Relaxed structures from a DFT study of these cases:
- tetrakis(dimethylamido)zirconium adsorbed on a full inhibitor layer of acetylacetone (enol) (bound by Hacac → C5H7O2* + ½ H2; 2.7 per nm²) on bare Cu(111)
- the reaction [C5H7O2]* + Zr(NMe2)4 → NMe2* + [C5H7O2]Zr(NMe2)3* (Zr(NMe2)4 = tetrakis(dimethylamido)zirconium) at a full inhibitor layer of acetylacetone (enol) (bound by Hacac → C5H7O2* + ½ H2; 2.7 per nm²) on bare Cu(111)
- the reaction Zr(NMe2)4 → Zr(NMe2)3* + NMe2* (Zr(NMe2)4 = tetrakis(dimethylamido)zirconium) at a full inhibitor layer of acetylacetone (enol) (bound by Hacac → C5H7O2* + ½ H2; 2.7 per nm²) on bare Cu(111)
- tetrakis(dimethylamido)zirconium adsorbed on a full inhibitor layer of acetylacetone (enol) (bound by Hacac → C5H7O2* + ½ H2; 2.7 per nm²), less one molecule per cell, on bare Cu(111)
- the reaction [C5H7O2]* + Zr(NMe2)4 → NMe2* + [C5H7O2]Zr(NMe2)3* (Zr(NMe2)4 = tetrakis(dimethylamido)zirconium) at a full inhibitor layer of acetylacetone (enol) (bound by Hacac → C5H7O2* + ½ H2; 2.7 per nm²), less one molecule per cell, on bare Cu(111)
- the reaction Zr(NMe2)4 → Zr(NMe2)3* + NMe2* (Zr(NMe2)4 = tetrakis(dimethylamido)zirconium) at a full inhibitor layer of acetylacetone (enol) (bound by Hacac → C5H7O2* + ½ H2; 2.7 per nm²), less one molecule per cell, on bare Cu(111)

They can include metastable forms and reference structures, such as a clean host or a free molecule. Learned potentials proposed many of the starting structures, and made any amorphous part.

A slab (C23Cu108H45N4O6Zr), relaxed in r2SCAN+rVV10 with the first 54 atoms held:
187
Lattice="13.0813 0 0 -6.5407 11.3288 0 0 0 27.5" pbc="T T F"
Cu 2.907 0 6
Cu 7.267 0 6
Cu 11.628 0 6
Cu 0.727 1.259 6
Cu 5.087 1.259 6
Cu 9.448 1.259 6
Cu -1.454 2.518 6
Cu 2.907 2.518 6
Cu 7.267 2.518 6
Cu 0.727 3.776 6
Cu 5.087 3.776 6
Cu 9.448 3.776 6
Cu -1.454 5.035 6
Cu 2.907 5.035 6
Cu 7.267 5.035 6
Cu -3.634 6.294 6
Cu 0.727 6.294 6
Cu 5.087 6.294 6
Cu -1.454 7.553 6
Cu 2.907 7.553 6
Cu 7.267 7.553 6
Cu -3.634 8.811 6
Cu 0.727 8.811 6
Cu 5.087 8.811 6
Cu -5.814 10.07 6
Cu -1.453 10.07 6
Cu 2.907 10.07 6
Cu 1.454 0 8.055
Cu 5.814 0 8.055
Cu 10.174 0 8.055
Cu -0.727 1.259 8.055
Cu 3.634 1.259 8.055
Cu 7.994 1.259 8.055
Cu 1.454 2.518 8.055
Cu 5.814 2.518 8.055
Cu 10.174 2.518 8.055
Cu -0.727 3.776 8.055
Cu 3.634 3.776 8.055
Cu 7.994 3.776 8.055
Cu -2.907 5.035 8.055
Cu 1.454 5.035 8.055
Cu 5.814 5.035 8.055
Cu -0.727 6.294 8.055
Cu 3.634 6.294 8.055
Cu 7.994 6.294 8.055
Cu -2.907 7.553 8.055
Cu 1.454 7.553 8.055
Cu 5.814 7.553 8.055
Cu -5.087 8.811 8.055
Cu -0.727 8.811 8.055
Cu 3.634 8.811 8.055
Cu -2.907 10.07 8.055
Cu 1.454 10.07 8.055
Cu 5.814 10.07 8.055
Cu 4.343 -0.001 10.136
Cu 2.186 1.244 10.135
Cu 6.53 1.238 10.1
Cu 10.897 1.246 10.073
Cu 0.003 2.517 10.074
Cu 4.358 2.478 10.149
Cu 8.729 2.51 10.087
Cu 2.193 3.742 10.116
Cu 6.535 3.781 10.103
Cu 10.9 3.774 10.099
Cu -0.016 5.03 10.112
Cu 4.345 5.025 10.081
Cu 8.705 5.029 10.124
Cu -2.196 6.263 10.113
Cu 2.171 6.28 10.085
Cu 6.534 6.267 10.107
Cu -0.006 7.543 10.08
Cu 4.351 7.545 10.083
Cu 8.72 7.545 10.135
Cu -2.207 8.792 10.093
Cu 2.179 8.799 10.088
Cu 6.528 8.799 10.07
Cu -4.357 10.072 10.129
Cu 0.009 10.071 10.098
Cu 4.343 10.066 10.087
Cu 2.149 11.314 10.127
Cu 6.535 11.322 10.074
Cu -1.442 9.992 12.039
Cu 0.659 1.246 12.087
Cu 9.477 1.234 12.111
Cu 11.642 2.474 12.097
Cu 7.3 2.552 12.053
Cu 9.452 3.709 12.118
Cu 0.723 3.76 12.12
Cu 5.061 3.795 12.1
Cu 2.889 5.034 12.133
Cu 0.736 6.28 12.137
Cu 5.033 6.296 12.108
Cu -1.428 7.531 12.101
Cu 2.891 7.537 12.128
Cu 7.202 7.571 12.094
Cu 0.747 8.774 12.113
Cu 5.046 8.797 12.122
Cu 2.9 10.043 12.143
Cu 7.175 10.063 12.078
Cu 5.059 11.306 12.134
Cu 5.144 1.259 12.216
Cu 2.892 2.548 12.234
Cu -1.394 5.011 12.186
Cu 7.235 5.039 12.215
Cu 9.42 6.328 12.158
Cu -3.669 8.771 12.21
Cu -3.669 11.309 12.21
Cu 0.775 11.324 12.26
O 10.173 4.974 13.668
N 6.199 0.62 13.795
O 2.878 1.292 13.901
O -3.857 9.87 13.927
H -1.35 10.075 14.035
H 7.192 2.471 14.166
O 7.375 5.432 14.16
C -0.874 10.876 14.623
C 6.699 1.649 14.709
H -1.428 3.083 14.833
H 7.047 8.509 14.762
H 1.235 3.093 14.946
C 10.13 4.549 14.897
H 2.405 6.229 14.943
C -4.607 10.054 14.946
C 2.185 1.205 14.978
H 4.109 6.727 14.991
H 4.359 9.08 15.006
H 11.415 0.051 15.093
H 9.942 1.042 15.066
H -0.858 4.693 15.238
H -0.552 7.872 15.228
H -0.057 10.393 15.182
H 5.872 2.088 15.288
C 7.708 5.049 15.314
H -2.291 8.19 15.323
H -1.629 11.236 15.332
H 7.427 1.233 15.418
C -1.671 3.983 15.416
C 7.782 8.851 15.506
C -4.82 11.323 15.508
C 1.845 2.502 15.642
C 3.175 6.712 15.553
H -4.586 8.032 15.631
C 3.465 9.211 15.601
C 10.532 0.338 15.666
C 8.992 4.588 15.689
H 2.762 3.074 15.809
C -1.419 7.827 15.893
C 2.707 8.081 15.942
H 5.745 4.589 15.995
C 3.131 10.497 16.03
H -1.606 6.766 16.121
H 1.118 0.046 16.405
C 6.63 5.114 16.364
H 7.271 9.056 16.446
H -1.72 3.727 16.473
H 3.295 6.11 16.458
H 6.34 6.159 16.504
H 10.829 0.864 16.577
H 1.311 2.373 16.581
O 1.62 8.136 16.599
H 9.106 4.243 16.709
O 2.109 10.764 16.751
N -1.189 8.582 17.1
H 4.552 1.391 17.25
H 6.937 4.695 17.321
H -2.43 11.052 17.647
H 6.822 2.167 17.664
H -3.212 8.76 17.721
Zr 0.46 9.689 17.669
C 4.719 0.57 17.97
N 6.115 0.207 18.051
C -2.24 8.379 18.075
H -2.375 7.311 18.311
C 6.915 1.359 18.409
H 7.973 1.098 18.481
H 4.334 0.921 18.94
H 1.509 7.22 18.936
H -2.009 8.9 19.011
H 6.603 1.779 19.378
N 0.945 9.14 19.589
C 1.412 7.793 19.86
H 2.393 7.799 20.359
H 0.717 7.252 20.52
H 0.419 10.899 20.598
C 0.791 9.896 20.811
H 1.745 9.99 21.352
H 0.081 9.411 21.5

A slab (C15Cu108H21O6), relaxed in r2SCAN+rVV10 with the first 54 atoms held:
150
Lattice="13.0813 0 0 -6.5407 11.3288 0 0 0 25" pbc="T T F"
Cu 2.907 0 6
Cu 7.267 0 6
Cu 11.628 0 6
Cu 0.727 1.259 6
Cu 5.087 1.259 6
Cu 9.448 1.259 6
Cu -1.454 2.518 6
Cu 2.907 2.518 6
Cu 7.267 2.518 6
Cu 0.727 3.776 6
Cu 5.087 3.776 6
Cu 9.448 3.776 6
Cu -1.454 5.035 6
Cu 2.907 5.035 6
Cu 7.267 5.035 6
Cu -3.634 6.294 6
Cu 0.727 6.294 6
Cu 5.087 6.294 6
Cu -1.454 7.553 6
Cu 2.907 7.553 6
Cu 7.267 7.553 6
Cu -3.634 8.811 6
Cu 0.727 8.811 6
Cu 5.087 8.811 6
Cu -5.814 10.07 6
Cu -1.453 10.07 6
Cu 2.907 10.07 6
Cu 1.454 0 8.056
Cu 5.814 0 8.056
Cu 10.174 0 8.056
Cu -0.727 1.259 8.056
Cu 3.634 1.259 8.056
Cu 7.994 1.259 8.056
Cu 1.454 2.518 8.056
Cu 5.814 2.518 8.056
Cu 10.174 2.518 8.056
Cu -0.727 3.776 8.056
Cu 3.634 3.776 8.056
Cu 7.994 3.776 8.056
Cu -2.907 5.035 8.056
Cu 1.454 5.035 8.056
Cu 5.814 5.035 8.056
Cu -0.727 6.294 8.056
Cu 3.634 6.294 8.056
Cu 7.994 6.294 8.056
Cu -2.907 7.553 8.056
Cu 1.454 7.553 8.056
Cu 5.814 7.553 8.056
Cu -5.087 8.811 8.056
Cu -0.727 8.811 8.056
Cu 3.634 8.811 8.056
Cu -2.907 10.07 8.056
Cu 1.454 10.07 8.056
Cu 5.814 10.07 8.056
Cu 2.184 1.242 10.136
Cu 6.545 1.224 10.094
Cu 10.895 1.24 10.072
Cu -0.004 2.512 10.072
Cu 4.34 2.506 10.097
Cu 8.714 2.509 10.09
Cu 2.182 3.745 10.111
Cu 6.536 3.774 10.105
Cu 10.89 3.768 10.1
Cu -0.025 5.025 10.102
Cu 4.35 5.024 10.082
Cu 8.704 5.026 10.117
Cu -2.199 6.262 10.102
Cu 2.168 6.279 10.073
Cu 6.538 6.268 10.102
Cu -4.359 7.548 10.136
Cu 4.357 7.544 10.073
Cu 0.005 7.553 10.101
Cu -2.203 8.798 10.092
Cu 2.169 8.813 10.15
Cu 6.531 8.798 10.068
Cu -4.359 10.072 10.129
Cu 0.009 10.051 10.131
Cu 4.332 10.06 10.112
Cu -2.205 11.316 10.106
Cu 2.167 11.291 10.145
Cu 6.533 11.317 10.069
Cu 0.667 1.245 12.089
Cu 5.1 1.264 12.074
Cu 9.472 1.256 12.081
Cu 7.252 2.506 12.102
Cu 11.638 2.477 12.101
Cu 9.422 3.709 12.123
Cu 0.714 3.752 12.118
Cu 5.062 3.768 12.11
Cu 2.895 5.02 12.128
Cu 0.735 6.248 12.109
Cu 5.047 6.274 12.11
Cu -1.467 7.531 12.069
Cu 2.923 7.498 12.078
Cu 7.214 7.569 12.101
Cu 5.083 8.773 12.113
Cu -1.456 10.052 12.074
Cu 7.19 10.061 12.084
Cu 5.086 11.324 12.127
Cu 2.881 2.552 12.222
Cu -1.398 5.004 12.173
Cu 7.217 4.999 12.191
Cu 9.408 6.319 12.152
Cu -3.665 8.775 12.205
Cu 0.687 8.765 12.211
Cu -3.659 11.317 12.213
Cu 0.696 11.323 12.215
Cu 2.974 10.044 12.273
O -2.865 5.026 13.666
O 2.969 1.331 13.891
O -3.569 9.911 13.907
O 7.526 5.663 14.057
O 7.429 0.057 14.223
O 0.945 8.469 14.198
C 2.781 9.959 14.53
C 2.114 8.693 14.613
C 2.074 11.204 14.613
H 9.001 1.969 14.855
H 1.212 3 14.942
H -1.321 3.328 14.941
C 10.165 4.713 14.922
H 2.513 6.611 14.927
H 7.547 8.368 14.92
C 2.318 1.201 14.986
C -4.251 10.043 14.98
H 3.781 9.976 14.952
C 7.741 5.212 15.219
H 3.915 7.67 15.245
H 10.392 0.927 15.282
C 9.307 1.022 15.305
C 2.832 7.575 15.327
H -0.855 4.968 15.35
C -1.636 4.216 15.505
C -4.549 11.29 15.548
C 1.875 2.473 15.639
C -4.773 8.783 15.595
H 5.82 4.465 15.686
C 9.004 4.787 15.683
H -3.974 8.04 15.651
H 2.741 3.123 15.79
C 6.553 5.142 16.135
H 6.081 6.126 16.186
H 8.977 1.03 16.35
H 2.56 7.616 16.387
H -5.112 11.295 16.472
H 1.361 2.31 16.585
H -1.717 3.972 16.562
H 7.869 8.942 16.579
H 9.074 4.466 16.713
H 6.801 4.798 17.137

A slab (C23Cu108H45N4O6Zr), relaxed in r2SCAN+rVV10 with the first 54 atoms held:
187
Lattice="13.0813 0 0 -6.5407 11.3288 0 0 0 27.5" pbc="T T F"
Cu 2.907 0 6
Cu 7.267 0 6
Cu 11.628 0 6
Cu 0.727 1.259 6
Cu 5.087 1.259 6
Cu 9.448 1.259 6
Cu -1.454 2.518 6
Cu 2.907 2.518 6
Cu 7.267 2.518 6
Cu 0.727 3.776 6
Cu 5.087 3.776 6
Cu 9.448 3.776 6
Cu -1.454 5.035 6
Cu 2.907 5.035 6
Cu 7.267 5.035 6
Cu -3.634 6.294 6
Cu 0.727 6.294 6
Cu 5.087 6.294 6
Cu -1.454 7.553 6
Cu 2.907 7.553 6
Cu 7.267 7.553 6
Cu -3.634 8.811 6
Cu 0.727 8.811 6
Cu 5.087 8.811 6
Cu -5.814 10.07 6
Cu -1.453 10.07 6
Cu 2.907 10.07 6
Cu 1.454 0 8.055
Cu 5.814 0 8.055
Cu 10.174 0 8.055
Cu -0.727 1.259 8.055
Cu 3.634 1.259 8.055
Cu 7.994 1.259 8.055
Cu 1.454 2.518 8.055
Cu 5.814 2.518 8.055
Cu 10.174 2.518 8.055
Cu -0.727 3.776 8.055
Cu 3.634 3.776 8.055
Cu 7.994 3.776 8.055
Cu -2.907 5.035 8.055
Cu 1.454 5.035 8.055
Cu 5.814 5.035 8.055
Cu -0.727 6.294 8.055
Cu 3.634 6.294 8.055
Cu 7.994 6.294 8.055
Cu -2.907 7.553 8.055
Cu 1.454 7.553 8.055
Cu 5.814 7.553 8.055
Cu -5.087 8.811 8.055
Cu -0.727 8.811 8.055
Cu 3.634 8.811 8.055
Cu -2.907 10.07 8.055
Cu 1.454 10.07 8.055
Cu 5.814 10.07 8.055
Cu 2.173 8.804 10.043
Cu 8.734 0.001 10.134
Cu 2.167 1.224 10.144
Cu 6.536 1.251 10.082
Cu 10.884 1.253 10.138
Cu -0.005 2.501 10.095
Cu 4.343 2.498 10.064
Cu 8.721 2.494 10.138
Cu 2.182 3.79 10.12
Cu 6.541 3.769 10.073
Cu 10.891 3.755 10.12
Cu -0.011 5.021 10.057
Cu 4.326 5.028 10.103
Cu 8.718 5.024 10.123
Cu -2.208 6.28 10.124
Cu 2.192 6.272 10.125
Cu 6.54 6.292 10.104
Cu 0.001 7.541 10.078
Cu 8.719 7.526 10.144
Cu 4.333 7.552 10.075
Cu -2.194 8.79 10.096
Cu 6.544 8.804 10.08
Cu 0.011 10.039 10.079
Cu -4.36 10.06 10.123
Cu 4.347 10.071 10.107
Cu -2.208 11.309 10.098
Cu 6.527 11.327 10.117
Cu 5.027 3.755 12.041
Cu 5.067 1.246 12.085
Cu 7.197 2.442 12.102
Cu 2.902 2.522 12.103
Cu -1.463 2.558 12.142
Cu 0.732 3.803 12.097
Cu 9.492 3.757 12.142
Cu -1.426 5.029 12.119
Cu 7.193 5.066 12.102
Cu 0.703 6.259 12.081
Cu 5.051 6.309 12.075
Cu -1.423 7.533 12.134
Cu 7.216 7.529 12.143
Cu 2.885 7.556 12.147
Cu -3.542 8.783 12.132
Cu 5.058 8.784 12.087
Cu -1.421 10.046 12.072
Cu 7.235 10.087 12.097
Cu 0.686 11.295 12.083
Cu 0.757 1.275 12.164
Cu 0.743 8.768 12.153
Cu 2.88 10.024 12.157
Cu 5.041 11.247 12.153
Cu 9.434 1.202 12.278
Cu 9.455 6.247 12.266
Cu -3.617 11.322 12.262
Cu 2.89 5.068 12.421
H 2.196 8.729 13.176
O 7.808 3.683 13.585
O -5.002 8.861 13.634
O 12.298 1.251 13.69
O 9.323 1.163 14.344
O -3.204 11.089 14.29
H 5.182 4.778 14.352
O 9.294 6.026 14.394
N 3.087 5.096 14.53
H -1.574 7.064 14.504
H 5.585 2.713 14.615
H 3.386 2.99 14.661
H 1.714 3.531 14.749
H -0.31 4.099 14.656
H 4.695 6.442 14.672
Zr 1.623 6.742 14.7
C -1.324 8.105 14.695
H 0.999 10.21 14.746
C 7.465 3.664 14.836
H -2.148 8.814 14.771
H 1.373 1.294 14.882
H 6.912 1.628 14.936
C 4.464 5.401 14.902
N -0.106 8.438 14.941
H 5.831 8.452 14.871
C 7.875 8.928 14.91
C 12.324 1.26 14.983
C 2.728 3.785 15.049
H 3.164 9.738 14.987
H 6.865 7.063 15.112
H -0.725 10.456 15.073
C 6.493 2.598 15.218
C 0.139 9.823 15.298
H -1.634 4.998 15.378
C 6.73 8.11 15.399
C -3.542 10.738 15.449
C 9.844 1.169 15.488
C 8.853 5.646 15.504
C 0.587 1.318 15.635
C -0.614 4.628 15.564
C 11.218 1.211 15.809
C 7.954 4.573 15.752
C -4.472 9.721 15.78
N 0.306 5.694 15.891
N 2.788 7.903 15.946
H 4.635 5.228 15.975
C 3.294 9.255 15.957
H 0.684 2.227 16.232
H 2.781 3.769 16.152
H 4.365 9.282 16.199
H 0.707 0.47 16.309
H 6.235 2.614 16.277
H -0.684 3.898 16.385
H 0.376 9.874 16.366
H 4.691 0.181 16.512
H 8.019 0.59 16.482
H 3.3 1.242 16.492
H -3.228 7.285 16.479
H 6.572 8.188 16.474
C 3.603 0.196 16.59
C 8.921 1.16 16.691
C 9.302 6.388 16.746
H 2.787 9.862 16.721
H 7.625 4.454 16.778
H -4.707 9.611 16.831
H 11.446 1.213 16.868
H 8.627 2.189 16.912
H 2.77 6.196 17.195
C -0.045 6.285 17.168
H -1.071 6.677 17.161
C 3.141 7.227 17.181
H 4.232 7.185 17.313
H -3.145 5.734 17.351
H 8.442 6.66 17.362
H 0.611 7.12 17.417
H 9.416 0.754 17.572
H -3.235 11.154 17.57
H 0.02 5.545 17.981
H 2.724 7.742 18.062

A slab (C23Cu108H45N4O6Zr), relaxed in r2SCAN+rVV10 with the first 54 atoms held:
187
Lattice="13.0813 0 0 -6.5407 11.3288 0 0 0 27.5" pbc="T T F"
Cu 2.907 0 6
Cu 7.267 0 6
Cu 11.628 0 6
Cu 0.727 1.259 6
Cu 5.087 1.259 6
Cu 9.448 1.259 6
Cu -1.454 2.518 6
Cu 2.907 2.518 6
Cu 7.267 2.518 6
Cu 0.727 3.776 6
Cu 5.087 3.776 6
Cu 9.448 3.776 6
Cu -1.454 5.035 6
Cu 2.907 5.035 6
Cu 7.267 5.035 6
Cu -3.634 6.294 6
Cu 0.727 6.294 6
Cu 5.087 6.294 6
Cu -1.454 7.553 6
Cu 2.907 7.553 6
Cu 7.267 7.553 6
Cu -3.634 8.811 6
Cu 0.727 8.811 6
Cu 5.087 8.811 6
Cu -5.814 10.07 6
Cu -1.453 10.07 6
Cu 2.907 10.07 6
Cu 1.454 0 8.055
Cu 5.814 0 8.055
Cu 10.174 0 8.055
Cu -0.727 1.259 8.055
Cu 3.634 1.259 8.055
Cu 7.994 1.259 8.055
Cu 1.454 2.518 8.055
Cu 5.814 2.518 8.055
Cu 10.174 2.518 8.055
Cu -0.727 3.776 8.055
Cu 3.634 3.776 8.055
Cu 7.994 3.776 8.055
Cu -2.907 5.035 8.055
Cu 1.454 5.035 8.055
Cu 5.814 5.035 8.055
Cu -0.727 6.294 8.055
Cu 3.634 6.294 8.055
Cu 7.994 6.294 8.055
Cu -2.907 7.553 8.055
Cu 1.454 7.553 8.055
Cu 5.814 7.553 8.055
Cu -5.087 8.811 8.055
Cu -0.727 8.811 8.055
Cu 3.634 8.811 8.055
Cu -2.907 10.07 8.055
Cu 1.454 10.07 8.055
Cu 5.814 10.07 8.055
Cu 2.166 8.799 10.044
Cu 2.172 1.233 10.138
Cu 10.888 1.249 10.131
Cu 6.535 1.254 10.1
Cu -0.001 2.511 10.086
Cu 4.35 2.496 10.074
Cu 8.725 2.492 10.145
Cu 2.184 3.792 10.129
Cu 6.547 3.762 10.082
Cu 10.89 3.76 10.114
Cu -0.011 5.021 10.062
Cu 4.326 5.021 10.11
Cu 8.719 5.024 10.124
Cu -2.209 6.281 10.121
Cu 2.19 6.267 10.13
Cu 6.53 6.269 10.076
Cu 0.001 7.538 10.085
Cu 4.327 7.544 10.077
Cu 8.719 7.523 10.107
Cu -2.184 8.8 10.071
Cu 6.541 8.816 10.082
Cu 0.008 10.04 10.09
Cu -4.368 10.077 10.117
Cu 4.341 10.063 10.107
Cu -2.212 11.316 10.122
Cu 2.19 11.326 10.134
Cu 6.53 11.325 10.118
Cu 5.075 1.245 12.133
Cu 0.756 1.31 12.116
Cu 2.91 2.538 12.108
Cu 7.215 2.452 12.134
Cu -1.455 2.572 12.124
Cu 0.749 3.823 12.129
Cu 5.046 3.752 12.055
Cu 9.51 3.772 12.144
Cu -1.428 5.043 12.119
Cu 7.201 5.062 12.104
Cu 0.707 6.26 12.094
Cu 5.069 6.3 12.069
Cu -1.446 7.546 12.115
Cu 7.242 7.524 12.078
Cu 2.869 7.554 12.147
Cu -3.605 8.773 12.066
Cu 5.07 8.755 12.095
Cu -1.447 10.034 12.088
Cu 7.225 9.984 12.129
Cu 5.029 11.211 12.131
Cu 0.68 11.292 12.094
Cu 0.73 8.768 12.17
Cu 2.87 10.005 12.157
Cu 2.96 0.006 12.296
Cu 9.437 1.197 12.26
Cu 9.435 6.286 12.266
Cu 2.925 5.076 12.474
H 2.184 8.712 13.2
O 12.291 1.155 13.584
O 7.935 3.739 13.6
O -4.846 10.494 13.786
O 9.394 0.933 14.332
O 9.199 6.278 14.34
H 4.856 6.737 14.405
H 5.441 5.079 14.534
H -1.752 7.174 14.462
O 3.951 0.599 14.614
H -1.342 5.116 14.647
N 3.326 5.27 14.56
H 3.905 3.224 14.666
Zr 1.611 6.664 14.738
C -1.382 8.17 14.684
H 1.411 1.474 14.799
H 5.8 2.718 14.765
H 4.124 8.638 14.798
H -2.123 8.968 14.767
C -0.722 1.355 14.865
C 7.648 3.737 14.868
C 4.66 5.77 14.878
H 7.066 8.346 14.876
H -0.477 10.453 14.887
H 7.175 1.678 14.996
H 2.223 3.557 15.04
N -0.138 8.363 14.956
H 1.229 9.955 14.967
C -4.905 10.155 15.025
H 0.54 2.974 15.111
C 3.228 3.938 15.15
H 6.097 9.799 15.056
C 0.57 1.903 15.347
C 6.75 2.636 15.305
C 0.223 9.729 15.319
C 7.009 9.306 15.405
C 9.941 0.972 15.461
C 8.778 5.906 15.461
C 3.623 0.152 15.733
C 11.312 1.18 15.745
C -1.005 5.043 15.687
C 8.074 4.708 15.753
N 0.385 5.414 15.812
C 3.792 8.698 15.837
H -1.18 4.007 16.01
H 4.779 5.891 15.968
C -3.985 10.573 15.976
N 2.599 7.916 16.053
H 3.614 9.762 16.052
H 3.486 3.968 16.222
H -1.645 5.688 16.307
H -3.573 7.737 16.333
H 0.712 1.783 16.42
H 6.555 2.649 16.376
H 0.212 9.822 16.409
H 8.138 0.335 16.464
H 4.619 8.369 16.483
H 6.945 9.136 16.479
C 9.001 6.826 16.644
H 5.459 0.598 16.746
C 9.062 0.86 16.691
H 11.56 1.298 16.793
H 7.761 4.584 16.783
C 4.388 0.645 16.945
H 8.807 1.868 17.033
H -4.154 10.254 16.997
H 4.14 1.698 17.106
C 0.897 5.078 17.128
H 8.043 7.085 17.099
H 1.934 5.406 17.248
H 0.879 3.992 17.294
H -3.491 6.321 17.414
C 2.108 8.105 17.401
H 9.585 0.357 17.505
H 1.116 7.667 17.532
H 2.029 9.176 17.642
H 4.156 0.086 17.851
H 0.303 5.545 17.929
H 2.778 7.658 18.153
